Relaxed structures from a DFT study of Mo(NH2)Cl adsorbed on Mo/N-terminated β-Mo2N(001)

They can include metastable forms and reference structures, such as a clean host or a free molecule. Learned potentials proposed many of the starting structures, and made any amorphous part.

A slab (ClH2Mo73N37), relaxed in rev-vdW-DF2 with the first 72 atoms held:
113
Lattice="12.0037 0 0 -3.0009 9.0027 0 0 0 25" pbc="T T F"
Mo 1.511 1.5 6
Mo 7.512 1.5 6
Mo -1.49 4.501 6
Mo 4.511 4.501 6
Mo 1.51 7.502 6
Mo 7.512 7.502 6
N 0.01 0 6.094
N 6.012 0 6.094
N 3.011 3.001 6.094
N 9.013 3.001 6.094
N 0.01 6.002 6.094
N 6.012 6.002 6.094
Mo 4.511 1.5 6.188
Mo 10.513 1.5 6.188
Mo 1.511 4.501 6.188
Mo 7.512 4.501 6.188
Mo -1.49 7.502 6.188
Mo 4.511 7.502 6.188
Mo 3.011 0 7.997
Mo 9.013 0 7.997
Mo 0.01 3.001 7.997
Mo 6.012 3.001 7.997
Mo 3.011 6.002 7.997
Mo 9.013 6.002 7.997
N 1.511 1.5 8.091
N 7.512 1.5 8.091
N -1.49 4.501 8.091
N 4.511 4.501 8.091
N 1.51 7.502 8.091
N 7.512 7.502 8.091
Mo 0.01 0 8.185
Mo 6.012 0 8.185
Mo 3.011 3.001 8.185
Mo 9.013 3.001 8.185
Mo 0.01 6.002 8.185
Mo 6.012 6.002 8.185
Mo 4.511 1.5 9.993
Mo 10.513 1.5 9.993
Mo 1.511 4.501 9.993
Mo 7.512 4.501 9.993
Mo -1.49 7.502 9.993
Mo 4.511 7.502 9.993
N 3.011 0 10.088
N 9.013 0 10.088
N 0.01 3.001 10.088
N 6.012 3.001 10.088
N 3.011 6.002 10.088
N 9.013 6.002 10.088
Mo 1.511 1.5 10.182
Mo 7.512 1.5 10.182
Mo -1.49 4.501 10.182
Mo 4.511 4.501 10.182
Mo 1.51 7.502 10.182
Mo 7.512 7.502 10.182
Mo 0.01 0 11.99
Mo 6.012 0 11.99
Mo 3.011 3.001 11.99
Mo 9.013 3.001 11.99
Mo 0.01 6.002 11.99
Mo 6.012 6.002 11.99
N 4.511 1.5 12.084
N 10.513 1.5 12.084
N 1.511 4.501 12.084
N 7.512 4.501 12.084
N -1.49 7.502 12.084
N 4.511 7.502 12.084
Mo 3.011 0 12.178
Mo 9.013 0 12.178
Mo 0.01 3.001 12.178
Mo 6.012 3.001 12.178
Mo 3.011 6.002 12.178
Mo 9.013 6.002 12.178
N 6.014 0 14.046
N 3.028 2.984 14.043
N 9 3.021 14.044
N 6.012 6.005 14.047
N -0.001 0.009 14.071
Mo 1.493 1.496 14.14
Mo 7.499 1.51 14.147
Mo 4.524 4.49 14.148
N 0.023 5.992 14.072
Mo 1.511 7.483 14.136
Mo 7.508 7.526 14.147
Mo -1.471 4.504 14.153
Mo 7.458 4.458 14.248
Mo -1.482 7.509 14.235
Mo 4.561 1.539 14.25
Mo 10.52 1.514 14.251
Mo 1.506 4.488 14.252
Mo 4.514 7.506 14.252
Mo 3.054 0.03 16.003
Mo 6.058 -0.001 16.04
Mo 9.015 0 15.984
Mo 9.018 2.946 16.033
Mo 0.011 3.001 15.981
Mo 3 3.043 16.032
Mo 6.019 3.008 15.979
Mo 3.01 6.005 15.976
Mo 5.954 5.992 16.041
Mo 8.984 5.986 16.004
Mo -0.129 6.119 16.155
Mo -2.857 8.88 16.154
N 1.505 1.548 16.261
N 7.504 1.508 16.338
N 10.509 4.44 16.284
N 4.509 4.485 16.339
N 1.569 7.481 16.251
N 7.44 7.513 16.273
Mo -1.502 7.493 17.837
N 9.06 6.064 18.166
Cl 3.102 0.079 18.529
H 9.342 5.166 18.575
H 8.163 6.353 18.573

A slab (ClH2Mo73N37), relaxed in rev-vdW-DF2 with the first 72 atoms held:
113
Lattice="12.0037 0 0 -3.0009 9.0027 0 0 0 25" pbc="T T F"
Mo 1.511 1.5 6
Mo 7.512 1.5 6
Mo -1.49 4.501 6
Mo 4.511 4.501 6
Mo 1.51 7.502 6
Mo 7.512 7.502 6
N 0.01 0 6.094
N 6.012 0 6.094
N 3.011 3.001 6.094
N 9.013 3.001 6.094
N 0.01 6.002 6.094
N 6.012 6.002 6.094
Mo 4.511 1.5 6.188
Mo 10.513 1.5 6.188
Mo 1.511 4.501 6.188
Mo 7.512 4.501 6.188
Mo -1.49 7.502 6.188
Mo 4.511 7.502 6.188
Mo 3.011 0 7.997
Mo 9.013 0 7.997
Mo 0.01 3.001 7.997
Mo 6.012 3.001 7.997
Mo 3.011 6.002 7.997
Mo 9.013 6.002 7.997
N 1.511 1.5 8.091
N 7.512 1.5 8.091
N -1.49 4.501 8.091
N 4.511 4.501 8.091
N 1.51 7.502 8.091
N 7.512 7.502 8.091
Mo 0.01 0 8.185
Mo 6.012 0 8.185
Mo 3.011 3.001 8.185
Mo 9.013 3.001 8.185
Mo 0.01 6.002 8.185
Mo 6.012 6.002 8.185
Mo 4.511 1.5 9.993
Mo 10.513 1.5 9.993
Mo 1.511 4.501 9.993
Mo 7.512 4.501 9.993
Mo -1.49 7.502 9.993
Mo 4.511 7.502 9.993
N 3.011 0 10.088
N 9.013 0 10.088
N 0.01 3.001 10.088
N 6.012 3.001 10.088
N 3.011 6.002 10.088
N 9.013 6.002 10.088
Mo 1.511 1.5 10.182
Mo 7.512 1.5 10.182
Mo -1.49 4.501 10.182
Mo 4.511 4.501 10.182
Mo 1.51 7.502 10.182
Mo 7.512 7.502 10.182
Mo 0.01 0 11.99
Mo 6.012 0 11.99
Mo 3.011 3.001 11.99
Mo 9.013 3.001 11.99
Mo 0.01 6.002 11.99
Mo 6.012 6.002 11.99
N 4.511 1.5 12.084
N 10.513 1.5 12.084
N 1.511 4.501 12.084
N 7.512 4.501 12.084
N -1.49 7.502 12.084
N 4.511 7.502 12.084
Mo 3.011 0 12.178
Mo 9.013 0 12.178
Mo 0.01 3.001 12.178
Mo 6.012 3.001 12.178
Mo 3.011 6.002 12.178
Mo 9.013 6.002 12.178
N 0.01 0 14.022
N 8.996 3.014 14.046
N 0.01 5.991 14.037
N 3.024 2.985 14.065
Mo -1.462 4.48 14.054
N 6.015 6.005 14.053
Mo 7.491 7.542 14.067
N 3.006 8.998 14.067
Mo 1.508 1.454 14.175
Mo 7.488 1.524 14.163
Mo 10.518 1.526 14.25
Mo 7.438 4.44 14.231
Mo 1.512 4.469 14.25
Mo 4.531 4.49 14.173
Mo -1.446 7.547 14.243
Mo 1.478 7.497 14.167
Mo 4.539 1.519 14.26
Mo 4.526 7.516 14.265
Mo 9 0.01 15.963
Mo 0.004 3.015 15.963
Mo 6.019 3.015 15.995
Mo 8.995 2.962 16.042
Mo 3.033 6.003 15.966
Mo 0.074 0.016 16.121
Mo 6.045 0 16.061
Mo 3.009 3.022 16.055
Mo 5.973 5.982 16.055
Mo 0.047 6.056 16.099
Mo -0.082 8.905 16.07
N 10.51 4.455 16.174
N 7.445 7.53 16.189
N 1.529 1.556 16.331
Mo 9.135 6.13 16.284
N 1.578 7.517 16.302
N 7.49 1.514 16.36
N 4.507 4.487 16.367
Mo -1.757 7.225 17.947
N 8.961 8.835 18.272
Cl 0 5.733 18.603
H 8.006 8.639 18.598
H 0.326 0.633 18.797
